Relaxed structures: WC on ZnS(110)

The contact is strained to fit the semiconductor's face, in one or more orientations, and the learned potential PET-MAD chose the terminations. DFT then relaxed each cell, with the semiconductor's middle held.

A periodic cell with two interfaces (C44S63W55Zn57), relaxed in r2SCAN:
219
Lattice="7.6198 0 0 0 10.776 0 -3.44 3.2287 42.4992" pbc="T T T"
Zn 1.905 2.694 0
Zn 5.715 2.694 0
S 0 4.041 0
S 3.81 4.041 0
Zn 1.905 8.082 0
Zn 5.715 8.082 0
S 0 9.429 0
S 3.81 9.429 0
S 1.905 1.347 1.905
S 5.715 1.347 1.905
Zn 0 5.388 1.905
Zn 3.81 5.388 1.905
S 1.905 6.735 1.905
S 5.715 6.735 1.905
Zn 0 10.776 1.905
Zn 3.81 10.776 1.905
Zn 1.905 2.694 3.81
Zn 5.715 2.694 3.81
S 0 4.041 3.81
S 3.81 4.041 3.81
Zn 1.905 8.082 3.81
Zn 5.715 8.082 3.81
S 0 9.429 3.81
S 3.81 9.429 3.81
S 1.9 1.341 5.729
S 5.705 1.35 5.729
Zn -0.001 5.381 5.714
Zn 3.794 5.402 5.693
S 5.713 6.739 5.72
S 1.892 6.753 5.743
Zn -0.007 10.786 5.702
Zn 3.805 10.778 5.707
Zn 5.67 2.693 7.644
S -0.006 3.988 7.603
S 3.765 4.025 7.568
Zn 5.723 8.13 7.596
S 0.001 9.477 7.639
S 3.804 9.453 7.636
Zn 1.899 2.637 7.669
Zn 1.893 8.108 7.653
Zn 0.021 5.395 9.432
Zn 3.777 5.389 9.439
S 5.722 6.674 9.415
Zn -0.06 10.842 9.529
S 5.671 1.382 9.601
S 1.862 6.769 9.574
Zn 3.8 10.778 9.56
S 1.899 1.346 9.67
S 3.729 9.172 11.311
Zn 5.714 2.841 11.435
Zn 2.109 2.985 11.356
S 0.082 4.104 11.368
S 3.952 4.243 11.358
Zn 5.663 7.851 11.357
S -0.267 9.455 11.403
Zn 1.653 8.162 11.472
Zn 0.101 4.806 13.523
Zn 4.178 9.653 13.453
Zn -0.902 10.133 13.524
S 5.856 2.337 13.773
S 5.923 6.964 13.826
S 2.438 2.945 13.962
S 3.211 5.91 14
S 1.172 7.939 13.96
S 1.865 10.875 13.965
W 4.202 2.625 15.62
W 2 4.628 15.608
W 4.897 5.625 15.623
W -0.037 6.601 15.598
W 5.452 8.632 15.611
W 0.674 9.596 15.628
W 1.348 1.709 15.68
W -0.763 3.58 15.681
W 2.762 7.58 15.656
W 3.466 10.504 15.749
W 6.214 11.57 15.682
C 2.506 2.998 17.018
C 5.249 3.974 17.013
C 0.386 4.957 16.986
C 3.184 5.919 17.005
C 5.943 6.949 16.992
C 1.093 7.895 17.011
C 3.863 8.86 17.047
C -0.976 9.874 17.002
C -0.287 2.006 17.071
C 1.799 10.853 17.058
C 4.561 11.822 17.05
W 2.034 4.637 18.434
W 4.815 5.617 18.442
W -0.04 6.6 18.428
W 2.734 7.569 18.447
W 5.505 8.562 18.443
W 1.346 1.704 18.479
W 4.119 2.683 18.453
W -0.734 3.66 18.468
W 0.654 9.538 18.453
W 3.43 10.518 18.484
W -1.424 11.492 18.479
C 5.954 6.927 19.848
C -0.282 2.023 19.881
C 2.493 3.007 19.863
C 5.258 3.984 19.863
C 0.411 4.965 19.854
C 3.186 5.938 19.855
C 1.102 7.899 19.852
C 3.877 8.873 19.87
C -0.974 9.86 19.866
C 1.798 10.84 19.876
C 4.566 11.822 19.88
W 1.349 1.701 21.298
W 4.117 2.683 21.29
W -0.733 3.663 21.285
W 2.041 4.639 21.275
W 4.81 5.621 21.277
W -0.04 6.6 21.267
W 2.732 7.575 21.275
W 5.504 8.56 21.278
W 0.655 9.537 21.283
W 3.426 10.515 21.296
W -1.425 11.498 21.295
C -0.28 2.024 22.711
C 2.491 3.002 22.71
C 5.255 3.988 22.7
C 0.412 4.963 22.689
C 3.184 5.942 22.7
C -1.667 6.926 22.694
C 1.103 7.901 22.691
C 3.877 8.877 22.701
C -0.973 9.862 22.706
C 1.802 10.84 22.714
C 4.567 11.822 22.714
W 4.124 2.683 24.122
W -0.733 3.662 24.1
W 2.039 4.641 24.108
W 4.809 5.629 24.117
W -0.042 6.598 24.091
W 2.73 7.58 24.102
W 5.506 8.554 24.111
W 0.65 9.535 24.105
W 3.426 10.51 24.126
W -1.421 11.498 24.122
W 1.353 12.48 24.137
C 5.237 4.011 25.546
C 0.398 4.961 25.503
C -1.678 6.931 25.544
C 1.082 7.888 25.513
C 3.883 8.855 25.534
C -0.279 2.033 25.562
C 2.507 2.997 25.557
C 3.173 5.943 25.551
C -0.971 9.846 25.563
C 1.825 10.852 25.568
C 4.556 11.813 25.559
W 4.201 2.673 26.909
W -0.758 3.721 26.872
W 2.012 4.655 26.904
W 4.868 5.676 26.949
W -0.067 6.547 26.881
W 2.709 7.594 26.882
W -2.104 8.622 26.933
W 0.708 9.513 26.876
W -1.457 11.535 26.915
W 3.521 10.431 26.958
W 1.342 12.453 26.974
S 2.516 3.03 28.573
S 3.073 6.03 28.598
S 1.808 10.695 28.675
S -1.088 5.282 28.792
S 5.267 10.218 28.809
Zn -0.52 2.292 29.036
Zn 0.101 8.128 29.01
S 4.104 12.68 31.042
Zn -1.525 6.055 31.105
S 0.446 7.352 31.117
S 4.339 7.498 31.076
Zn 2.204 11.439 31.075
S 0.134 12.53 31.13
Zn 2.491 6.238 31.192
Zn -1.842 11.199 31.185
Zn 4.15 3.193 32.915
Zn 0.311 3.274 32.918
S -1.579 4.597 32.916
S 2.254 4.596 32.852
S 2.285 9.995 32.941
Zn 4.18 8.594 33.047
Zn 0.392 8.68 33.03
S -1.546 9.933 33.067
Zn -1.556 5.921 34.85
Zn 2.252 5.883 34.831
Zn 2.28 11.338 34.849
S 0.38 12.704 34.85
S 4.145 7.24 34.926
S 0.362 7.256 34.879
Zn -1.53 11.366 34.896
S 4.177 12.692 34.885
Zn 0.368 3.234 36.778
Zn 4.177 3.243 36.786
S -1.535 4.583 36.778
S 2.268 4.579 36.777
Zn 0.369 8.617 36.775
Zn 4.169 8.63 36.788
S -1.537 9.972 36.784
S 2.266 9.981 36.769
Zn -1.535 5.923 38.689
Zn 2.275 5.923 38.689
S 0.37 7.27 38.689
S 4.18 7.27 38.689
Zn -1.535 11.311 38.689
Zn 2.275 11.311 38.689
S 0.37 12.658 38.689
S 4.18 12.658 38.689
Zn 0.37 3.229 40.594
Zn 4.18 3.229 40.594
S -1.535 4.576 40.594
S 2.275 4.576 40.594
Zn 0.37 8.617 40.594
Zn 4.18 8.617 40.594
S -1.535 9.964 40.594
S 2.275 9.964 40.594

A periodic cell with two interfaces (C44S63W55Zn58), relaxed in r2SCAN:
220
Lattice="7.6198 0 0 0 10.776 0 3.4299 1.9885 42.4699" pbc="T T T"
Zn 1.905 2.694 0
Zn 5.715 2.694 0
S 0 4.041 0
S 3.81 4.041 0
Zn 1.905 8.082 0
Zn 5.715 8.082 0
S 0 9.429 0
S 3.81 9.429 0
S 1.905 1.347 1.905
S 5.715 1.347 1.905
Zn 3.81 5.388 1.905
Zn 7.62 5.388 1.905
S 1.905 6.735 1.905
S 5.715 6.735 1.905
Zn 3.81 10.776 1.905
Zn 7.62 10.776 1.905
Zn 1.905 2.694 3.81
Zn 5.715 2.694 3.81
S 3.81 4.041 3.81
S 7.62 4.041 3.81
Zn 1.905 8.082 3.81
Zn 5.715 8.082 3.81
S 3.81 9.429 3.81
S 7.62 9.429 3.81
S 1.905 1.343 5.728
S 5.714 1.347 5.739
Zn 3.811 5.393 5.696
Zn 7.616 5.38 5.709
S 1.901 6.742 5.724
S 5.719 6.741 5.722
Zn 3.814 10.781 5.702
Zn 7.617 10.784 5.698
Zn 1.887 2.667 7.643
S 3.801 3.986 7.574
S 7.593 3.991 7.609
Zn 5.747 8.124 7.597
Zn 1.903 8.158 7.578
S 3.834 9.466 7.641
Zn 5.699 2.636 7.681
S 7.626 9.507 7.656
Zn 3.82 5.426 9.357
S 1.888 6.684 9.385
S 5.708 6.724 9.449
Zn 7.61 5.389 9.45
S 1.925 1.355 9.617
Zn 3.801 10.78 9.567
Zn 7.596 10.841 9.603
S 5.693 1.401 9.718
Zn 1.705 7.897 11.294
S 7.452 9.245 11.297
Zn 2.196 2.771 11.421
S 7.887 4.071 11.376
S 3.918 4.281 11.355
Zn 5.43 7.981 11.402
S 3.53 9.322 11.377
Zn 5.843 2.966 11.502
S 5.874 6.788 13.301
Zn 8.355 4.675 13.525
Zn 3.9 5.278 13.471
Zn 2.858 9.837 13.514
Zn 7.254 9.133 13.55
S 1.777 7.176 13.722
S 7.968 1.132 13.913
S 2.997 2.239 13.893
S 5.868 3.25 13.945
S 5.167 10.842 13.894
W 6.294 1.49 15.561
W 1.405 2.515 15.61
W 4.181 3.512 15.597
W 2.16 5.52 15.59
W 7.66 7.322 15.593
W 8.417 10.299 15.633
W 3.512 11.309 15.612
W 6.945 4.458 15.704
W 4.951 6.478 15.672
W 2.798 8.339 15.686
W 5.551 9.284 15.68
C 7.935 1.185 16.974
C 3.075 2.175 16.98
C 5.823 3.135 16.991
C 8.626 4.155 16.99
C 3.778 5.141 16.99
C 6.554 6.096 17.036
C 1.677 7.069 17.02
C 7.242 9.017 16.976
C 2.41 10.009 17.005
C 5.158 10.968 16.976
C 4.449 8.058 17.051
W 6.291 1.507 18.416
W 9.063 2.503 18.423
W 4.212 3.478 18.421
W 6.99 4.459 18.448
W 2.141 5.439 18.434
W 7.675 7.393 18.441
W 5.602 9.342 18.446
W 8.372 10.326 18.427
W 3.523 11.312 18.423
W 4.906 6.415 18.458
W 2.829 8.372 18.457
C 7.92 1.19 19.827
C 3.071 2.173 19.833
C 5.837 3.143 19.833
C 8.614 4.132 19.844
C 3.764 5.112 19.843
C 1.683 7.067 19.846
C 7.228 9.029 19.848
C 2.375 10.016 19.847
C 5.148 10.99 19.838
C 6.537 6.089 19.855
C 4.454 8.052 19.861
W 6.291 1.512 21.257
W 9.062 2.494 21.253
W 4.215 3.471 21.251
W 6.984 4.45 21.266
W 2.135 5.432 21.255
W 4.907 6.413 21.269
W 7.677 7.395 21.264
W 2.828 8.377 21.271
W 5.6 9.355 21.273
W 8.368 10.335 21.264
W 3.519 11.312 21.257
C 7.915 1.196 22.682
C 3.067 2.17 22.673
C 5.843 3.144 22.684
C 8.61 4.13 22.682
C 3.765 5.108 22.669
C 6.538 6.087 22.683
C 9.306 7.075 22.674
C 4.457 8.053 22.695
C 7.226 9.034 22.695
C 2.374 10.013 22.691
C 5.15 10.989 22.689
W 6.289 1.513 24.103
W 9.058 2.496 24.078
W 4.213 3.47 24.067
W 6.985 4.451 24.102
W 2.138 5.436 24.067
W 4.91 6.405 24.084
W 7.679 7.389 24.083
W 2.83 8.378 24.094
W 5.597 9.351 24.11
W 8.365 10.338 24.098
W 3.523 11.312 24.09
C 7.909 1.213 25.549
C 3.077 2.171 25.48
C 5.837 3.159 25.546
C 8.62 4.147 25.532
C 3.764 5.108 25.475
C 6.547 6.083 25.536
C 9.321 7.066 25.478
C 4.467 8.038 25.547
C 7.225 9.025 25.539
C 2.38 10.007 25.543
C 5.144 10.989 25.56
W 4.15 3.489 26.847
W 7.73 7.383 26.842
W 6.243 1.522 26.925
W 9.114 2.502 26.857
W 9.782 5.456 26.852
W 4.878 6.338 26.851
W 2.794 8.319 26.908
W 8.322 10.349 26.915
W 3.506 11.362 26.883
W 6.97 4.462 26.964
W 5.579 9.323 26.952
S 8.803 4.13 28.636
S 4.399 7.87 28.6
S 7.257 8.941 28.606
S 2.368 10.076 28.565
S 5.657 3.216 28.658
Zn 8.04 1.43 29.046
Zn 6.655 6.295 29.024
Zn 5.134 11.286 29.37
S 3.486 11.793 30.929
S 3.353 6.015 31.002
S 7.268 11.416 30.985
S 7.123 5.95 31.182
Zn 9.37 10.369 31.232
Zn 9.126 4.78 31.275
Zn 5.141 4.833 31.536
S 5.286 8.819 32.804
Zn 7.277 1.933 32.922
Zn 3.505 7.392 32.893
S 9.178 8.742 32.856
Zn 3.507 1.956 32.99
S 9.164 3.282 32.995
Zn 7.146 7.568 32.964
S 5.39 3.279 33.116
S 3.438 6.042 34.849
S 7.268 6.085 34.829
Zn 5.32 9.988 34.758
Zn 9.15 10.047 34.819
S 7.233 11.371 34.837
Zn 5.367 4.744 34.945
Zn 9.151 4.703 34.863
S 3.432 11.386 34.873
Zn 3.426 1.985 36.742
Zn 7.247 1.963 36.722
Zn 3.441 7.385 36.745
S 5.344 3.323 36.784
S 9.14 3.333 36.759
Zn 7.242 7.393 36.753
S 5.339 8.729 36.757
S 9.152 8.726 36.753
Zn 5.335 4.683 38.66
Zn 9.145 4.683 38.66
S 3.43 6.03 38.66
S 7.24 6.03 38.66
Zn 5.335 10.071 38.66
Zn 9.145 10.071 38.66
S 3.43 11.418 38.66
S 7.24 11.418 38.66
Zn 3.43 1.989 40.565
Zn 7.24 1.989 40.565
S 5.335 3.336 40.565
S 9.145 3.336 40.565
Zn 3.43 7.377 40.565
Zn 7.24 7.377 40.565
S 5.335 8.724 40.565
S 9.145 8.724 40.565

A periodic cell with two interfaces (C32S49W40Zn44), relaxed in r2SCAN:
165
Lattice="0 5.388 0 -11.4297 0 0 -4.0715 -2.674 42.3714" pbc="T T T"
Zn -9.525 2.694 0
Zn -5.715 2.694 0
Zn -1.905 2.694 0
S -7.62 4.041 0
S -3.81 4.041 0
S 0 4.041 0
Zn -11.43 0 1.905
Zn -7.62 0 1.905
Zn -3.81 0 1.905
S -9.525 1.347 1.905
S -5.715 1.347 1.905
S -1.905 1.347 1.905
Zn -9.525 2.694 3.81
Zn -5.715 2.694 3.81
Zn -1.905 2.694 3.81
S -11.43 4.041 3.81
S -7.62 4.041 3.81
S -3.81 4.041 3.81
Zn -11.413 -0.004 5.72
Zn -7.639 -0.004 5.72
Zn -3.811 0.023 5.692
S -5.73 1.348 5.719
S -1.892 1.348 5.719
S -9.526 1.367 5.758
Zn -5.738 2.716 7.613
Zn -1.887 2.716 7.613
S -3.812 4.025 7.565
S -11.411 4.056 7.645
S -7.643 4.056 7.644
Zn -9.527 2.67 7.719
Zn -3.813 -0.007 9.427
Zn -11.427 0.04 9.539
Zn -7.629 0.04 9.539
S -5.7 1.328 9.499
S -1.926 1.328 9.499
S -9.528 1.401 9.713
S -3.814 4.05 11.315
Zn -5.635 2.627 11.393
Zn -1.993 2.627 11.393
S -11.593 4.059 11.399
S -7.465 4.059 11.398
Zn -9.529 2.899 11.653
Zn -12.442 -0.641 13.436
Zn -6.618 -0.64 13.435
Zn -3.814 -0.67 13.496
S -5.279 2.047 13.835
S -2.35 2.045 13.834
S -9.53 -0.735 13.931
S -10.958 1.95 13.923
S -8.102 1.95 13.922
W -3.815 1.118 15.508
W -5.285 3.806 15.514
W -2.345 3.805 15.514
W -9.53 1.033 15.559
W -12.423 1.077 15.564
W -6.637 1.078 15.564
W -10.991 3.737 15.574
W -8.069 3.738 15.574
C -12.393 -0.682 16.917
C -6.667 -0.681 16.916
C -3.815 -0.662 16.852
C -10.956 1.99 16.928
C -8.103 1.991 16.928
C -5.231 2.029 16.905
C -2.399 2.029 16.904
C -9.53 -0.715 16.951
W -12.393 1.089 18.347
W -6.666 1.09 18.346
W -3.815 1.086 18.332
W -10.963 3.779 18.347
W -8.097 3.78 18.348
W -5.239 3.793 18.32
W -2.391 3.793 18.322
W -9.53 1.076 18.353
C -12.388 -0.695 19.744
C -9.53 -0.702 19.747
C -6.672 -0.692 19.743
C -3.815 -0.69 19.725
C -10.959 1.995 19.746
C -8.1 1.999 19.746
C -5.243 2.001 19.734
C -2.388 2 19.734
W -3.815 1.089 21.147
W -5.243 3.785 21.147
W -2.387 3.783 21.148
W -12.388 1.087 21.154
W -9.529 1.091 21.162
W -6.672 1.093 21.154
W -10.958 3.783 21.159
W -8.101 3.787 21.16
C -12.387 -0.698 22.565
C -9.529 -0.688 22.577
C -6.673 -0.693 22.568
C -3.815 -0.697 22.558
C -10.957 2.001 22.568
C -8.101 2.009 22.575
C -5.244 2.004 22.552
C -2.387 1.993 22.562
W -12.381 1.085 23.967
W -9.527 1.103 23.984
W -6.679 1.101 23.971
W -3.82 1.081 23.957
W -10.953 3.787 23.968
W -8.1 3.789 23.975
W -5.247 3.781 23.958
W -2.387 3.767 23.959
C -5.248 2.001 25.35
C -12.388 -0.704 25.386
C -9.523 -0.661 25.403
C -6.672 -0.681 25.4
C -3.819 -0.707 25.387
C -13.822 1.966 25.367
C -10.948 2.012 25.407
C -8.11 2.025 25.439
W -5.278 -1.672 26.741
W -12.36 1.049 26.738
W -6.636 1.106 26.741
W -3.873 1.068 26.731
W -13.817 -1.659 26.756
W -10.912 -1.606 26.759
W -8.099 -1.572 26.807
W -9.548 1.073 26.792
S -12.395 -0.733 28.4
S -3.853 -0.735 28.356
S -13.842 1.978 28.366
S -9.536 -0.676 28.531
S -6.6 -0.623 28.465
Zn -8.079 2.033 28.811
Zn -10.998 2.036 28.857
Zn -9.718 -0.025 30.948
Zn -5.963 0.088 30.927
S -4.148 1.437 30.937
S -11.588 1.376 30.98
S -7.89 1.409 30.985
Zn -13.654 0.29 31.099
S -13.592 -1.326 32.783
S -9.761 -1.326 32.848
S -5.982 -1.312 32.808
Zn -4.101 2.689 32.819
Zn -7.858 2.739 32.89
Zn -11.667 2.756 32.854
Zn -13.603 0.008 34.717
Zn -9.785 0.046 34.749
Zn -5.956 0.026 34.723
S -11.698 1.375 34.74
S -7.87 1.369 34.765
S -4.06 1.378 34.764
S -13.593 -1.319 36.646
S -9.787 -1.322 36.648
S -5.971 -1.318 36.647
Zn -11.694 2.715 36.651
Zn -7.874 2.725 36.659
Zn -4.068 2.718 36.657
Zn -13.596 0.02 38.561
Zn -9.786 0.02 38.561
Zn -5.976 0.02 38.561
S -11.691 1.367 38.561
S -7.881 1.367 38.561
S -4.072 1.367 38.561
S -13.596 -1.327 40.466
S -9.786 -1.327 40.466
S -5.976 -1.327 40.466
Zn -11.691 2.714 40.466
Zn -7.881 2.714 40.466
Zn -4.072 2.714 40.466
